Relaxed point defects in Pb4SBr6 (Cm)

Each is one defect in a periodic cell, named by the atoms that it adds and removes. Nearby atoms may have rearranged, and its site needn't be the most stable one. Unless it was free, the lattice is the bulk crystal's, which may come from another functional.

One interstitial Pb atom (Br30Pb21S5, charge +1, atomic moments summing to 0.5 μB), relaxed in r2SCAN+rVV10:
56
Lattice="-4.9847 0 8.5118 -9.2167 10.6541 -0.0595 -9.2167 -10.6541 -0.0595" pbc="T T T"
Br -11.95 -4.128 0.632
Br -11.945 0.003 0.737
Br -11.904 4.258 0.748
Br -2.714 -2.114 0.789
Br -2.869 2.046 0.822
Br -6.366 -6.397 1.089
Br -15.551 -0.007 1.097
Br -6.375 2.131 1.141
Br -6.335 6.387 1.145
Br -6.323 -2.101 1.152
Pb -10.712 -6.366 1.962
Br -18.082 -2.163 2.691
Br -8.888 4.279 2.735
Br -8.732 -4.164 2.807
Br -8.87 -0.005 2.766
Br -18.006 2.06 2.755
Br -13.836 2.133 3.534
Br -13.841 6.384 3.51
Br -13.859 -2.168 3.569
Br -4.645 0.009 3.632
Br -13.936 -6.388 3.74
Pb -16.449 -4.315 4.098
Pb -16.405 -0.135 4.13
Pb -7.247 2.191 4.149
Pb -16.333 4.275 4.082
Pb -7.129 -1.969 4.192
Pb -11.905 -0.041 4.284
Pb -11.888 4.259 4.274
Pb -11.887 8.538 4.3
Pb -11.887 -8.57 4.468
Pb -11.869 -4.212 4.489
Br -19.183 -0.046 5.622
Br -10.079 2.115 5.625
Br -9.962 -2.093 5.706
Br -10.064 6.409 5.653
Br -9.983 -6.386 5.785
Br -16.279 2.12 6.242
Br -16.466 -6.411 6.295
Br -16.316 -2.172 6.288
Br -7.089 0.097 6.345
Br -16.25 6.413 6.253
S -12.793 0.027 6.915
S -12.824 4.259 6.9
S -12.795 8.499 6.923
S -12.712 -8.727 6.968
S -12.714 -4.061 6.975
Pb -13.838 -6.395 7.825
Pb -19.111 -2.059 8.043
Pb -10.109 4.251 7.979
Pb -9.932 -0.05 8.068
Pb -18.802 2.137 8.209
Pb -14.024 2.116 8.229
Pb -14.002 6.402 8.241
Pb -9.541 -4.249 8.286
Pb -14.02 -2.036 8.267
Pb -14.02 10.554 8.262

Br in place of one S atom (Br31Pb20S4, charge +1), relaxed in r2SCAN+rVV10:
55
Lattice="-4.9847 0 8.5118 -9.2167 10.6541 -0.0595 -9.2167 -10.6541 -0.0595" pbc="T T T"
Br -11.936 -4.263 0.69
Br -11.938 4.278 0.691
Br -2.672 -2.151 0.814
Br -11.915 0.008 0.787
Br -2.671 2.155 0.81
Br -6.365 -2.052 1.005
Br -6.362 2.053 1.011
Br -6.306 -6.361 1.109
Br -15.5 0.005 1.068
Br -6.305 6.366 1.112
Br -8.899 -4.261 2.724
Br -18.051 -2.131 2.712
Br -8.891 0.001 2.71
Br -18.052 2.132 2.712
Br -8.899 4.255 2.733
Br -13.844 -6.438 3.51
Br -13.814 -2.144 3.52
Br -13.815 2.135 3.523
Br -13.847 6.424 3.524
Br -4.601 -0.009 3.565
Pb -11.774 -0.006 3.909
Pb -16.458 -4.268 4.077
Pb -7.234 -2.158 4.054
Pb -16.42 0.001 4.091
Pb -7.235 2.159 4.059
Pb -16.456 4.27 4.07
Pb -11.882 -8.545 4.374
Pb -11.93 -4.278 4.444
Pb -11.924 4.261 4.444
Pb -11.883 8.528 4.38
Br -9.996 -6.371 5.721
Br -10.075 -2.083 5.673
Br -19.184 -0.001 5.657
Br -10.068 2.078 5.678
Br -9.991 6.367 5.722
Br -16.319 -6.449 6.221
Br -16.318 6.457 6.221
Br -16.326 -2.153 6.254
Br -7.025 -0.002 6.261
Br -16.322 2.165 6.252
Br -13.156 -0.004 6.771
S -12.75 -8.551 6.945
S -12.889 -4.331 6.964
S -12.876 4.323 6.97
S -12.749 8.544 6.95
Pb -18.923 -2.173 8.124
Pb -18.924 2.188 8.116
Pb -14.007 -6.497 8.217
Pb -9.685 -4.21 8.184
Pb -23.139 -0.004 8.167
Pb -9.336 0.003 8.242
Pb -9.695 4.216 8.188
Pb -14.003 6.482 8.22
Pb -14.149 -2.396 8.366
Pb -14.142 2.371 8.355

Br in place of one Pb atom (Br31Pb19S5, charge +1), loosely relaxed in r2SCAN+rVV10:
55
Lattice="-4.9847 0 8.5118 -9.2167 10.6541 -0.0595 -9.2167 -10.6541 -0.0595" pbc="T T T"
Pb -9.077 2.485 -0.018
Pb -9.485 -2.469 0.079
Br -11.945 -0.053 0.576
Br -11.906 -4.28 0.666
Br -11.828 4.2 0.675
Br -2.602 -2.106 0.805
Br -2.608 2.16 0.765
Br -6.308 -6.274 0.962
Br -6.395 -2.115 0.956
Br -15.509 -0.022 0.989
Br -6.307 6.293 0.991
Br -6.264 2.196 1.104
Br -18.007 -2.149 2.649
Br -18.028 2.134 2.648
Br -8.953 -4.258 2.721
Br -8.941 0.022 2.721
Br -8.922 4.148 2.654
Br -13.935 -2.297 3.334
Br -14 2.273 3.281
Br -13.721 -6.368 3.53
Br -4.573 -0.013 3.511
Br -13.74 6.339 3.473
Pb -16.245 -4.19 3.909
Pb -7.374 -2.095 4.036
Pb -16.375 0.007 3.996
Pb -16.349 4.206 3.962
Pb -7.273 2.082 4.084
Pb -11.856 -8.518 4.312
Pb -11.857 8.473 4.297
Pb -11.894 4.084 4.36
Pb -11.914 -4.134 4.5
Br -13.141 0.169 5.467
Br -19.153 -0.009 5.596
Br -10.043 6.289 5.602
Br -10.008 -6.356 5.721
Br -9.983 -2.105 5.829
Br -9.983 2.09 5.807
Br -16.222 -6.376 6.144
Br -16.245 -2.184 6.175
Br -16.2 2.163 6.203
Br -16.198 6.406 6.164
Br -7.007 -0.028 6.27
S -12.783 -8.573 6.872
S -12.915 4.311 6.944
S -12.75 8.543 6.88
S -13.094 -4.251 6.983
S -12.91 -0.062 7.597
Pb -18.887 -2.128 8.034
Pb -9.525 4.182 8.029
Pb -9.413 -4.162 8.127
Pb -23.133 -0.018 8.118
Pb -18.804 2.128 8.053
Pb -13.998 -6.54 8.179
Pb -9.413 0.036 8.226
Pb -13.972 6.532 8.219

Br in place of one Pb atom (Br31Pb19S5, charge +3), loosely relaxed in r2SCAN+rVV10:
55
Lattice="-4.9847 0 8.5118 -9.2167 10.6541 -0.0595 -9.2167 -10.6541 -0.0595" pbc="T T T"
Pb -9.13 -10.424 -0.034
Pb -13.52 -2.132 0.537
Br -11.724 4.255 0.452
Br -2.78 2.114 0.66
Br -2.634 -2.108 0.794
Br -11.915 -4.648 0.944
Br -6.443 -2.123 0.852
Br -11.902 0.299 0.906
Br -6.386 2.118 1.031
Br -6.254 -6.285 1.063
Br -6.385 6.465 1.22
Br -15.63 -0.021 1.323
Br -9.145 -8.116 2.46
Br -8.84 0.108 2.648
Br -8.739 -4.278 2.662
Br -8.887 4.402 2.752
Br -18.201 -1.82 2.957
Br -13.907 6.355 3.313
Br -4.661 0.008 3.401
Br -13.681 -6.618 3.636
Br -13.589 -2.214 3.597
Br -13.786 2.277 3.602
Pb -12.032 8.457 3.756
Pb -11.703 0.158 3.934
Pb -16.478 4.085 3.941
Pb -11.546 -4.444 3.971
Pb -7.243 -2.05 3.997
Pb -7.212 2.222 4.069
Pb -16.639 -4.152 4.331
Pb -11.914 4.338 4.414
Pb -11.904 -8.635 4.51
Br -17.344 -0.007 4.656
Br -9.994 -2.106 5.528
Br -9.96 -6.452 5.714
Br -10.003 2.19 5.655
Br -10.005 6.472 5.846
Br -16.145 6.52 6.128
Br -16.275 -6.364 6.241
Br -7.005 0.036 6.233
Br -16.548 1.805 6.167
Br -20.184 -0.896 6.381
S -12.525 -4.482 6.727
S -12.705 0.204 6.693
S -13.009 8.852 6.714
Br -15.836 -2.374 6.893
S -12.887 4.231 6.988
S -12.851 -8.459 7.09
Pb -13.154 -2.162 7.104
Pb -9.364 -4.325 8.037
Pb -9.517 0.101 8.05
Pb -9.84 4.299 8.14
Pb -19.36 2.045 8.255
Pb -14.081 2.119 8.323
Pb -14.024 6.238 8.308
Pb -14.095 -6.312 8.394

Br in place of one Pb atom (Br31Pb19S5, charge -1), loosely relaxed in r2SCAN+rVV10:
55
Lattice="-4.9847 0 8.5118 -9.2167 10.6541 -0.0595 -9.2167 -10.6541 -0.0595" pbc="T T T"
Pb -9.08 -2.211 -0.001
Br -11.886 -4.311 0.644
Br -11.917 0.029 0.603
Br -11.922 4.247 0.673
Br -2.618 -2.138 0.765
Br -2.675 2.168 0.767
Br -15.514 0.062 0.945
Br -6.36 -6.283 0.963
Br -6.349 6.24 0.987
Br -6.266 -2.184 1.127
Br -6.333 2.134 1.13
Br -18.013 -2.11 2.647
Br -8.901 -4.198 2.716
Br -18.016 2.11 2.67
Br -8.927 4.234 2.731
Br -8.918 -0.059 2.763
Br -14.008 -2.293 3.081
Br -13.962 2.28 3.329
Br -13.728 6.337 3.524
Br -13.73 -6.312 3.553
Br -4.575 0.002 3.572
Pb -16.357 -4.218 3.931
Pb -16.275 4.173 3.871
Pb -16.205 -0.015 3.99
Pb -7.278 -2.139 4.112
Pb -7.357 2.102 4.101
Pb -11.867 -8.493 4.346
Pb -11.903 4.085 4.376
Pb -11.86 8.512 4.432
Pb -11.933 -4.047 4.462
Br -13.114 -0.525 5.381
Br -10.043 -6.31 5.647
Br -19.187 0.006 5.641
Br -10.025 2.024 5.743
Br -10.028 6.357 5.671
Br -9.897 -2.112 5.844
Br -16.288 -6.388 6.152
Br -16.255 -2.18 6.193
Br -16.23 2.16 6.178
Br -16.219 6.304 6.167
Br -7.009 0.034 6.296
S -12.812 -8.498 6.885
S -12.97 -4.173 6.938
S -12.857 4.251 6.919
S -12.884 8.557 6.909
S -12.714 0.119 7.465
Pb -18.914 2.173 8.013
Pb -9.749 4.158 8.008
Pb -9.504 -4.196 8.099
Pb -14.04 -6.38 8.15
Pb -18.681 -2.158 8.212
Pb -23.173 0.05 8.158
Pb -9.46 0.006 8.219
Pb -14.001 6.45 8.19
Pb -14.169 2.385 8.39

Br in place of one Pb atom (Br31Pb19S5, charge -3), relaxed in r2SCAN+rVV10:
55
Lattice="-4.9847 0 8.5118 -9.2167 10.6541 -0.0595 -9.2167 -10.6541 -0.0595" pbc="T T T"
Pb -4.201 -4.088 -0.013
Pb -9.468 -2.278 -0.001
Pb -9.365 2.402 -0.022
Br -12.082 -0.032 0.596
Br -11.891 -4.29 0.682
Br -2.487 -2.005 0.831
Br -6.299 2.048 0.909
Br -2.509 2.184 0.853
Br -11.804 4.27 0.856
Br -6.367 -6.183 0.971
Br -6.372 -2.133 0.95
Br -6.35 6.052 0.955
Br -15.646 0.084 1.13
Br -18.059 -2.288 2.689
Br -18.04 2.201 2.699
Br -8.884 -4.174 2.765
Br -8.704 0.002 2.803
Br -8.811 4.107 2.808
Br -14.19 -2.518 3.063
Br -13.887 2.474 3.343
Br -13.769 6.524 3.409
Br -13.697 -6.393 3.483
Br -4.476 -0.01 3.575
Pb -6.915 2.056 3.916
Pb -16.408 -4.216 3.989
Pb -7.084 -2.145 4.019
Pb -16.368 4.132 3.978
Pb -11.701 -8.434 4.269
Br -11.82 -0.533 4.35
Pb -11.724 8.537 4.426
Pb -11.938 -3.883 4.543
Pb -11.901 4.278 4.529
Pb -14.683 -0.032 4.767
Br -10.123 -6.277 5.71
Br -19.269 0.012 5.702
Br -10.029 2.33 5.722
Br -10.014 6.362 5.817
Br -9.667 -2.539 5.974
Br -16.206 -6.534 6.173
Br -16.422 -2.145 6.218
Br -7.087 0.056 6.222
Br -16.394 2.2 6.24
Br -16.115 6.309 6.218
S -13.327 -4.119 6.813
S -12.831 -8.482 6.893
S -13.159 4.236 6.883
S -12.829 8.539 6.967
Pb -10.876 -0.089 7.21
S -13.582 0.045 7.261
Pb -19.329 2.14 7.988
Pb -14.067 -6.367 8.229
Pb -4.855 0.024 8.243
Pb -9.35 4.054 8.203
Pb -19.093 -2.097 8.267
Pb -14.024 6.441 8.305

Br in place of one Pb atom (Br31Pb19S5, charge +2, atomic moments summing to 0.7 μB), loosely relaxed in r2SCAN+rVV10:
55
Lattice="-4.9847 0 8.5118 -9.2167 10.6541 -0.0595 -9.2167 -10.6541 -0.0595" pbc="T T T"
Pb -9.333 5.898 0.011
Pb -13.561 -2.195 0.374
Br -11.8 4.213 0.473
Br -2.809 2.139 0.657
Br -2.525 -2.171 0.761
Br -11.921 -4.586 0.936
Br -11.882 0.151 0.883
Br -6.232 -6.283 1.05
Br -6.171 -2.152 1.026
Br -6.365 2.064 1.105
Br -15.575 0.072 1.214
Br -6.51 6.444 1.161
Br -9.122 -8.057 2.382
Br -8.771 -4.205 2.615
Br -8.839 0.017 2.719
Br -8.963 4.289 2.749
Br -18.081 -1.666 2.948
Br -4.573 0.018 3.44
Br -13.729 -2.202 3.516
Br -13.812 6.327 3.451
Br -13.765 -6.508 3.594
Br -13.793 2.212 3.565
Pb -11.942 8.45 3.785
Pb -16.503 4.15 3.879
Pb -7.205 -2.105 4.046
Pb -11.698 -4.315 4.085
Pb -11.863 0.066 4.07
Pb -7.261 2.182 4.127
Pb -11.869 -8.534 4.299
Pb -16.675 -4.125 4.319
Pb -11.939 4.254 4.511
Br -17.169 0.171 4.567
Br -9.941 -6.399 5.622
Br -9.925 -2.135 5.565
Br -10.014 2.108 5.718
Br -10.119 6.489 5.771
Br -16.32 -6.354 6.229
Br -19.904 -0.605 6.153
Br -16.432 1.952 6.159
Br -16.107 6.423 6.16
Br -6.949 0.03 6.252
Br -16.196 -2.366 6.636
S -12.612 9.033 6.665
S -12.571 -4.326 6.787
S -12.702 -0.005 6.804
S -12.754 -8.403 6.956
S -12.924 4.114 7.071
Pb -13.575 -2.209 7.855
Pb -9.523 -4.245 7.951
Pb -9.504 0.062 8.089
Pb -19.281 2.084 8.141
Pb -14.008 -6.275 8.219
Pb -9.926 4.297 8.212
Pb -13.96 -10.402 8.347
Pb -14.021 1.885 8.286

Br in place of one Pb atom (Br31Pb19S5, charge -2, atomic moments summing to 0.7 μB), loosely relaxed in r2SCAN+rVV10:
55
Lattice="-4.9847 0 8.5118 -9.2167 10.6541 -0.0595 -9.2167 -10.6541 -0.0595" pbc="T T T"
Pb -9.134 -2.16 -0.02
Br -11.88 -4.324 0.577
Br -11.937 -0.05 0.585
Br -11.926 4.236 0.642
Br -2.632 -2.104 0.79
Br -2.643 2.177 0.779
Br -15.529 0.068 0.909
Br -6.424 6.076 0.87
Br -6.392 -6.246 0.977
Br -6.293 -2.246 1.21
Br -6.291 2.302 1.203
Br -18.006 -2.103 2.619
Br -18.018 2.09 2.672
Br -8.992 4.183 2.748
Br -8.943 -4.18 2.803
Br -14.132 -2.481 2.835
Br -8.953 -0.076 2.83
Br -13.959 2.379 3.228
Br -13.713 6.355 3.541
Br -13.599 -6.208 3.605
Br -4.585 0.035 3.586
Pb -16.457 -4.226 3.796
Pb -16.381 4.107 3.903
Pb -15.607 -0.082 4.059
Pb -7.382 2.061 4.135
Pb -7.264 -2.145 4.165
Pb -11.838 -8.441 4.331
Pb -11.927 4.115 4.442
Pb -11.858 8.544 4.439
Pb -11.978 -3.784 4.541
Br -12.789 -0.466 4.932
Br -10.05 -6.298 5.667
Br -19.223 -0.012 5.671
Br -10.024 6.374 5.677
Br -10.023 2.042 5.81
Br -9.823 -2.09 5.971
Br -16.225 -6.377 6.112
Br -16.162 -2.189 6.129
Br -16.206 2.061 6.166
Br -16.254 6.293 6.174
Br -7.035 0.054 6.335
S -12.797 -8.483 6.898
S -13.041 4.205 6.869
S -12.94 8.53 6.91
S -12.966 -4.134 6.979
S -12.753 0.055 7.608
Pb -19.033 2.19 7.931
Pb -9.502 4.155 8.038
Pb -14.031 -6.364 8.171
Pb -9.431 -4.19 8.19
Pb -18.766 -2.145 8.186
Pb -23.209 0.038 8.165
Pb -14.071 6.402 8.194
Pb -9.787 0.018 8.289
Pb -14.14 2.276 8.407

S in place of one Br atom (Br29Pb20S6, charge -1), loosely relaxed in r2SCAN+rVV10:
55
Lattice="-4.9847 0 8.5118 -9.2167 10.6541 -0.0595 -9.2167 -10.6541 -0.0595" pbc="T T T"
Br -11.969 0.009 0.68
Br -11.883 -4.377 0.768
Br -2.718 -2.084 0.801
Br -2.715 2.092 0.807
Br -11.899 4.384 0.765
S -15.586 0.011 0.982
Br -6.329 -6.31 1.128
Br -6.338 -2.113 1.065
Br -6.338 2.116 1.061
Br -6.325 6.319 1.127
Br -18.075 -2.121 2.688
Br -8.898 -0.004 2.712
Br -18.078 2.123 2.69
Br -8.876 -4.223 2.762
Br -8.882 4.232 2.753
Br -13.795 -2.159 3.418
Br -13.794 2.148 3.427
Br -13.838 -6.443 3.551
Br -4.622 -0.007 3.626
Br -13.838 6.436 3.56
Pb -16.186 0.005 3.725
Pb -16.475 -4.24 4.093
Pb -7.238 -2.088 4.068
Pb -7.249 2.093 4.059
Pb -16.476 4.251 4.098
Pb -11.88 -4.316 4.371
Pb -11.868 -0.007 4.358
Pb -11.884 4.305 4.384
Pb -11.877 -8.545 4.474
Pb -11.875 8.532 4.476
Br -10.009 -6.362 5.692
Br -10.036 -2.131 5.687
Br -19.242 -0.001 5.712
Br -10.039 2.13 5.683
Br -10.005 6.359 5.693
Br -16.303 -6.443 6.221
Br -16.349 -2.115 6.178
Br -16.345 2.125 6.18
Br -16.303 6.45 6.227
Br -7.08 0.009 6.285
S -12.901 0 6.847
S -12.942 -4.249 6.854
S -12.948 4.249 6.862
S -12.807 -8.477 6.984
S -12.803 8.48 6.99
Pb -14.081 -2.116 8.122
Pb -14.084 2.11 8.131
Pb -14.012 -6.324 8.232
Pb -9.611 0.001 8.175
Pb -14.014 6.323 8.238
Pb -9.494 -4.255 8.265
Pb -19.155 -1.96 8.26
Pb -23.051 0.003 8.299
Pb -19.137 1.98 8.261
Pb -9.476 4.265 8.273

S in place of one Pb atom (Br30Pb19S6, charge +2), loosely relaxed in r2SCAN+rVV10:
55
Lattice="-4.9847 0 8.5118 -9.2167 10.6541 -0.0595 -9.2167 -10.6541 -0.0595" pbc="T T T"
Pb -9.499 2.543 0.048
Pb -9.527 -2.552 0.079
Br -11.756 0.005 0.272
Br -11.898 -4.135 0.623
Br -11.872 4.138 0.637
Br -2.706 -2.227 0.869
Br -2.7 2.212 0.867
Br -6.511 -1.925 1.023
Br -15.334 0.006 1.032
Br -6.505 1.908 1.027
Br -15.438 -4.054 1.131
Br -15.416 4.071 1.121
Br -18.079 -2.138 2.632
Br -18.077 2.136 2.623
Br -9.007 -4.18 2.707
Br -8.975 4.159 2.711
Br -9.113 -0.003 2.891
Br -13.867 -6.381 3.481
Br -13.192 -1.723 3.495
Br -4.611 -0.016 3.529
Br -13.228 1.702 3.512
Br -13.845 6.346 3.511
Pb -16.528 0.001 3.898
Pb -16.495 4.445 4.05
Pb -16.506 -4.441 4.076
Pb -7.321 -2.05 4.075
Pb -7.31 2.043 4.088
Pb -11.884 -8.507 4.183
Pb -11.881 8.479 4.174
Pb -11.896 -4.265 4.571
Pb -11.867 4.221 4.562
S -12.28 -0.014 5.056
Br -19.128 0.006 5.486
Br -9.97 -6.363 5.652
Br -9.977 6.347 5.666
Br -10.088 -2.112 5.864
Br -10.051 2.111 5.87
Br -15.991 -2.218 5.985
Br -16.015 2.245 5.992
Br -16.308 -6.478 6.249
Br -16.315 6.486 6.245
Br -6.989 -0.015 6.34
S -13.232 -0.018 6.658
S -12.656 -8.575 6.837
S -12.646 8.577 6.842
S -12.873 -4.348 7.123
S -12.86 4.353 7.117
Pb -18.925 -2.1 7.871
Pb -18.856 2.111 7.877
Pb -23.014 0.005 8.12
Pb -13.969 -6.643 8.212
Pb -10.099 -4.145 8.226
Pb -10.095 4.148 8.249
Pb -13.972 6.638 8.208
Pb -9.249 -0.001 8.407

S in place of one Pb atom (Br30Pb19S6, charge +1, atomic moments summing to 0.7 μB), relaxed in r2SCAN+rVV10:
55
Lattice="-4.9847 0 8.5118 -9.2167 10.6541 -0.0595 -9.2167 -10.6541 -0.0595" pbc="T T T"
Pb -9.468 -2.575 0.027
Pb -9.378 2.556 0.063
Br -11.827 0.018 0.416
Br -11.883 -4.175 0.688
Br -11.849 4.139 0.674
Br -2.628 2.203 0.822
Br -2.667 -2.226 0.857
Br -6.483 -1.956 1
Br -15.379 0.087 1.03
Br -6.419 1.978 1.008
Br -6.314 6.421 1.028
Br -15.421 4.114 1.102
Br -18.022 -2.131 2.626
Br -8.946 -4.163 2.691
Br -18.035 2.107 2.667
Br -8.894 4.218 2.692
Br -9.018 0.038 2.853
Br -13.943 -2.234 3.437
Br -13.773 -6.363 3.452
Br -4.584 -0.026 3.507
Br -13.812 6.345 3.555
Br -13.329 1.559 3.679
Pb -16.26 -4.244 3.954
Pb -7.265 -2.011 4.034
Pb -16.426 -0.052 3.955
Pb -7.271 2.146 4.11
Pb -16.51 4.414 4.057
Pb -11.838 -8.518 4.212
Pb -11.851 8.462 4.252
Pb -11.963 -4.11 4.419
Pb -11.829 4.189 4.475
S -12.362 0.036 5.295
Br -19.134 -0.007 5.534
Br -10.006 -6.343 5.618
Br -10.013 6.317 5.629
Br -9.914 2.18 5.813
Br -10.097 -2.057 5.861
Br -16.086 2.239 6.069
Br -16.217 -6.354 6.215
Br -16.261 -2.219 6.163
Br -16.359 6.495 6.21
Br -6.975 -0.001 6.309
S -12.704 -8.564 6.82
S -13.362 0.011 6.896
S -12.699 8.584 6.861
S -12.882 -4.334 7.045
S -12.849 4.291 7.018
Pb -18.784 2.14 7.893
Pb -18.884 -2.099 8.017
Pb -10.11 -4.157 8.116
Pb -23.045 0.022 8.132
Pb -9.972 4.145 8.114
Pb -13.998 6.574 8.142
Pb -13.968 -6.622 8.198
Pb -9.221 -0.02 8.399

Pb in place of one Br atom (Br29Pb21S5, charge +1), relaxed in r2SCAN+rVV10:
55
Lattice="-4.9847 0 8.5118 -9.2167 10.6541 -0.0595 -9.2167 -10.6541 -0.0595" pbc="T T T"
Pb -15.81 -0.014 0.126
Pb -0.646 -0.02 0.251
Br -11.764 4.333 0.729
Br -11.774 -4.303 0.761
Br -2.86 -2.132 0.774
Br -11.688 -0.017 0.775
Br -2.85 2.143 0.774
Br -15.498 -4.099 1.012
Br -15.463 4.14 1.015
Br -6.35 -2.143 1.141
Br -6.347 2.145 1.158
Br -9.034 -8.279 2.71
Br -9.075 8.295 2.73
Br -8.805 -4.323 2.77
Br -8.817 0.012 2.786
Br -8.828 4.322 2.775
Pb -16.682 0.013 3.276
Br -13.793 2.058 3.348
Br -13.748 -2.123 3.424
Br -13.885 -6.363 3.559
Br -13.854 6.369 3.552
Br -4.665 0.001 3.673
Pb -16.324 -4.319 4.055
Pb -7.219 -2.135 4.127
Pb -7.24 2.168 4.147
Pb -16.309 4.333 4.057
Pb -11.857 -4.311 4.336
Pb -11.88 -0.008 4.383
Pb -11.893 4.266 4.377
Pb -12.032 -8.574 4.737
Pb -12.027 8.574 4.729
Br -19.218 0.02 5.385
Br -10.024 -2.188 5.661
Br -10.018 2.193 5.695
Br -9.953 -6.473 5.799
Br -10.016 6.446 5.802
Br -16.136 -2.001 6.077
Br -16.113 2.007 6.088
Br -16.266 -6.351 6.279
Br -7.209 0.009 6.281
Br -16.242 6.403 6.256
S -12.746 -4.318 6.937
S -12.719 0 6.963
S -12.76 4.306 6.968
S -13.038 -8.821 7.276
S -13.066 8.824 7.266
Pb -9.914 -4.296 8.066
Pb -18.275 -2.176 8.056
Pb -9.805 0.01 8.141
Pb -18.251 2.189 8.08
Pb -9.904 4.309 8.12
Pb -13.942 -2.151 8.188
Pb -13.947 2.131 8.21
Pb -14.001 -6.403 8.383
Pb -14.027 6.397 8.392

Pb in place of one Br atom (Br29Pb21S5, charge +3), loosely relaxed in r2SCAN+rVV10:
55
Lattice="-4.9847 0 8.5118 -9.2167 10.6541 -0.0595 -9.2167 -10.6541 -0.0595" pbc="T T T"
Pb -9.2 6.228 -0.055
Pb -17.968 0.242 0.21
Br -2.63 -2.1 0.634
Br -11.918 -4.317 0.847
Br -11.745 0.078 0.816
Br -11.903 4.361 0.796
Br -6.192 -2.115 1.003
Br -6.393 6.583 1.032
Br -6.306 -6.32 1.144
Br -15.313 -0.014 1.249
Br -6.155 2.144 1.151
Br -8.947 -4.429 2.599
Br -8.781 0.083 2.746
Br -18.206 2.153 2.74
Br -8.814 4.312 2.743
Br -18.203 -2.047 2.767
Br -13.794 -2.165 3.541
Br -13.855 6.518 3.529
Pb -7.387 -2.294 3.584
Br -13.789 2.225 3.55
Br -13.866 -6.449 3.658
Pb -16.383 -4.175 3.943
Br -4.958 0.071 4.038
Pb -16.369 4.156 4.028
Pb -11.86 0.023 4.101
Pb -16.542 0.011 4.186
Pb -11.916 4.405 4.231
Pb -11.894 -4.321 4.313
Pb -7.215 2.363 4.375
Pb -11.933 -8.594 4.631
Pb -12.056 8.623 4.693
Br -9.958 -2.123 5.589
Br -10.11 2.223 5.557
Br -9.987 -6.443 5.701
Br -19.2 -0.009 5.842
Br -10.152 6.575 5.767
Br -16.276 6.242 6.213
Br -16.425 -6.045 6.257
Br -16.224 -2.148 6.265
Br -16.254 2.178 6.31
Pb -6.663 -1.414 6.588
S -12.856 0.02 6.8
S -12.732 -4.233 6.921
S -12.871 4.295 6.932
S -13.348 8.629 7.112
S -12.633 -8.464 7.18
Br -7.112 1.348 7.45
Pb -10.277 0.117 7.801
Pb -10.235 4.437 7.965
Pb -9.67 -4.376 8.052
Pb -14.002 -6.264 8.179
Pb -13.955 -2.141 8.168
Pb -18.956 2.179 8.191
Pb -13.977 2.103 8.259
Pb -18.411 -2.123 8.381

Pb in place of one Br atom (Br29Pb21S5, charge -1), loosely relaxed in r2SCAN+rVV10:
55
Lattice="-4.9847 0 8.5118 -9.2167 10.6541 -0.0595 -9.2167 -10.6541 -0.0595" pbc="T T T"
Pb -9.111 6.357 -0.029
Pb -13.033 -2.281 0.083
Pb -15.521 -0.665 0.64
Br -2.742 -2.09 0.746
Br -11.777 0.188 0.813
Br -2.866 2.002 0.836
Br -11.746 4.48 0.843
Br -6.278 -6.363 1.066
Br -11.742 -4.943 1.066
Br -6.307 -2.164 1.081
Br -6.421 2.054 1.133
Br -6.308 6.366 1.166
Br -8.906 -8.368 2.597
Br -8.784 -4.168 2.737
Br -8.822 -0.007 2.782
Br -9.133 8.271 2.841
Br -8.861 4.28 2.857
Br -13.692 -2.137 3.363
Br -13.783 2.138 3.449
Br -13.96 -6.378 3.603
Pb -16.586 -0.126 3.564
Br -13.854 6.398 3.582
Br -4.619 -0.006 3.658
Pb -11.879 -8.447 4.037
Pb -16.392 -4.317 4.124
Pb -7.19 -2.098 4.067
Pb -16.384 4.252 4.062
Pb -7.159 2.139 4.159
Pb -11.759 -4.269 4.298
Pb -11.835 0.024 4.315
Pb -11.905 4.31 4.418
Pb -11.968 8.552 4.869
Br -19.325 0.097 5.367
Br -10.009 -6.329 5.566
Br -9.97 -2.157 5.684
Br -10.037 2.153 5.69
Br -10.021 6.451 5.959
Br -16.214 -1.968 6.097
Br -16.307 2.128 6.121
Br -16.391 -6.42 6.317
Br -7.146 0.023 6.291
Br -16.195 6.406 6.259
S -12.922 -8.339 6.674
S -12.958 -4.151 6.777
S -12.806 0.023 6.873
S -12.854 4.298 6.988
S -13.032 8.764 7.365
Pb -19.602 1.929 7.787
Pb -9.722 -0.045 8.141
Pb -14.14 2.103 8.102
Pb -13.975 -6.185 8.179
Pb -9.392 -4.321 8.239
Pb -13.953 -2.062 8.157
Pb -9.973 4.208 8.203
Pb -14.136 -10.172 8.315

Pb in place of one Br atom (Br29Pb21S5, charge -3), loosely relaxed in r2SCAN+rVV10:
55
Lattice="-4.9847 0 8.5118 -9.2167 10.6541 -0.0595 -9.2167 -10.6541 -0.0595" pbc="T T T"
Pb -3.97 -0.022 0.249
Br -11.847 0.022 0.544
Br -12.048 -4.235 0.672
Br -12.065 4.241 0.719
Br -11.712 -8.217 0.919
Br -6.346 -2.012 0.926
Br -6.305 1.995 0.893
Br -11.753 8.15 0.975
Br -6.35 -6.36 1.106
Br -6.322 6.365 1.088
Br -15.35 0.014 1.161
Br -9.156 -4.615 2.543
Br -9.068 4.537 2.536
Br -8.965 0.003 2.579
Br -17.885 -2.047 2.8
Br -17.876 2.052 2.808
Br -13.814 -2.195 3.484
Br -13.808 2.188 3.517
Br -13.869 -6.494 3.572
Br -13.891 6.515 3.645
Br -4.487 0.019 3.668
Pb -16.468 -4.4 3.948
Pb -16.5 4.408 3.974
Pb -16.146 0.012 4.242
Pb -11.918 -4.327 4.314
Pb -7.355 -2.095 4.251
Pb -7.273 2.012 4.25
Pb -11.894 4.334 4.255
Pb -11.816 -8.506 4.397
Pb -11.895 -0.005 4.406
Pb -11.827 8.528 4.442
Br -10.142 2.217 5.519
Br -10.165 -2.221 5.595
Br -10.018 -6.35 5.723
Br -19.097 0.013 5.669
Br -10.002 6.357 5.672
Br -16.36 -6.391 6.234
Br -16.303 -2.316 6.211
Br -16.295 2.338 6.23
Br -16.37 6.373 6.287
Pb -7.132 -0.043 6.381
S -13.387 -0.019 6.644
S -12.833 -4.287 6.924
S -12.791 4.284 6.896
S -12.663 -8.535 6.972
S -12.626 8.543 7.014
Pb -9.981 4.193 8.027
Pb -9.911 -4.194 8.124
Pb -18.867 -2.101 8.128
Pb -23.238 0.005 8.109
Pb -18.924 2.123 8.109
Pb -14.034 -6.451 8.179
Pb -14.064 -2.156 8.243
Pb -14.031 2.117 8.227
Pb -13.993 6.439 8.183
